Relaxed structures: Cu3GeO4

In Cu3GeO4, every Cu atom was replaced by Fe or Co. Each began in the structure of Cu3GeO4, and the atoms and the lattice relaxed within its symmetry.

Cu3GeO4 (I-42m), spin-polarized, unstable to distortion according to a learned potential, relaxed in PBEsol:
{"group": "I-42m", "cell": {"a": 4.524, "c": 9.008}, "sites": [["Cu", "2a", 0, 0, 0], ["Cu", "4d", 0, 0.5, 0.25], ["Ge", "2b", 0, 0, 0.5], ["O", "8i", 0.2282, 0.2282, 0.6143]]}

Cu3GeO4 (I-42m), spin-polarized, unstable to distortion according to a learned potential, relaxed in r2SCAN+rVV10:
{"group": "I-42m", "cell": {"a": 4.527, "c": 8.999}, "sites": [["Cu", "2a", 0, 0, 0], ["Cu", "4d", 0, 0.5, 0.25], ["Ge", "2b", 0, 0, 0.5], ["O", "8i", 0.2264, 0.2264, 0.6123]]}

Fe3GeO4 (I-42m), spin-polarized, not the ground state, unstable to distortion according to a learned potential, relaxed in PBEsol:
{"group": "I-42m", "cell": {"a": 4.644, "c": 9.277}, "sites": [["Fe", "2a", 0, 0, 0], ["Fe", "4d", 0, 0.5, 0.25], ["Ge", "2b", 0, 0, 0.5], ["O", "8i", 0.2272, 0.2272, 0.1365]]}

Fe3GeO4 (I-42m), spin-polarized, not the ground state, unstable to distortion according to a learned potential, relaxed in r2SCAN+rVV10:
{"group": "I-42m", "cell": {"a": 4.602, "c": 9.568}, "sites": [["Fe", "2a", 0, 0, 0], ["Fe", "4d", 0, 0.5, 0.25], ["Ge", "2b", 0, 0, 0.5], ["O", "8i", 0.2216, 0.2216, 0.1399]]}

Co3GeO4 (I-42m), spin-polarized, unstable to distortion according to a learned potential, relaxed in PBEsol:
{"group": "I-42m", "cell": {"a": 4.399, "c": 9.223}, "sites": [["Co", "2a", 0, 0, 0], ["Co", "4d", 0, 0.5, 0.25], ["Ge", "2b", 0, 0, 0.5], ["O", "8i", 0.2329, 0.2329, 0.6146]]}

Co3GeO4 (I-42m), spin-polarized, unstable to distortion according to a learned potential, relaxed in r2SCAN+rVV10:
{"group": "I-42m", "cell": {"a": 4.501, "c": 9.021}, "sites": [["Co", "2a", 0, 0, 0], ["Co", "4d", 0, 0.5, 0.25], ["Ge", "2b", 0, 0, 0.5], ["O", "8i", 0.2278, 0.2278, 0.6144]]}

Fe3GeO4 (I-42m), held on the lattice of Cu3GeO4, spin-polarized, relaxed in r2SCAN:
{"group": "I-42m", "cell": {"a": 4.543, "c": 9.037}, "sites": [["Fe", "2a", 0, 0, 0], ["Fe", "4d", 0, 0.5, 0.25], ["Ge", "2b", 0, 0, 0.5], ["O", "8i", 0.2279, 0.2279, 0.6082]]}

Fe3GeO4 (I-42m), held on the lattice of Cu3GeO4, spin-polarized, relaxed in PBEsol:
{"group": "I-42m", "cell": {"a": 4.524, "c": 9.008}, "sites": [["Fe", "2a", 0, 0, 0], ["Fe", "4d", 0, 0.5, 0.25], ["Ge", "2b", 0, 0, 0.5], ["O", "8i", 0.2302, 0.2302, 0.6115]]}

Fe3GeO4 (I-42m), held on the lattice of Cu3GeO4, spin-polarized, relaxed in r2SCAN+rVV10:
{"group": "I-42m", "cell": {"a": 4.528, "c": 8.999}, "sites": [["Fe", "2a", 0, 0, 0], ["Fe", "4d", 0, 0.5, 0.25], ["Ge", "2b", 0, 0, 0.5], ["O", "8i", 0.2281, 0.2281, 0.6086]]}
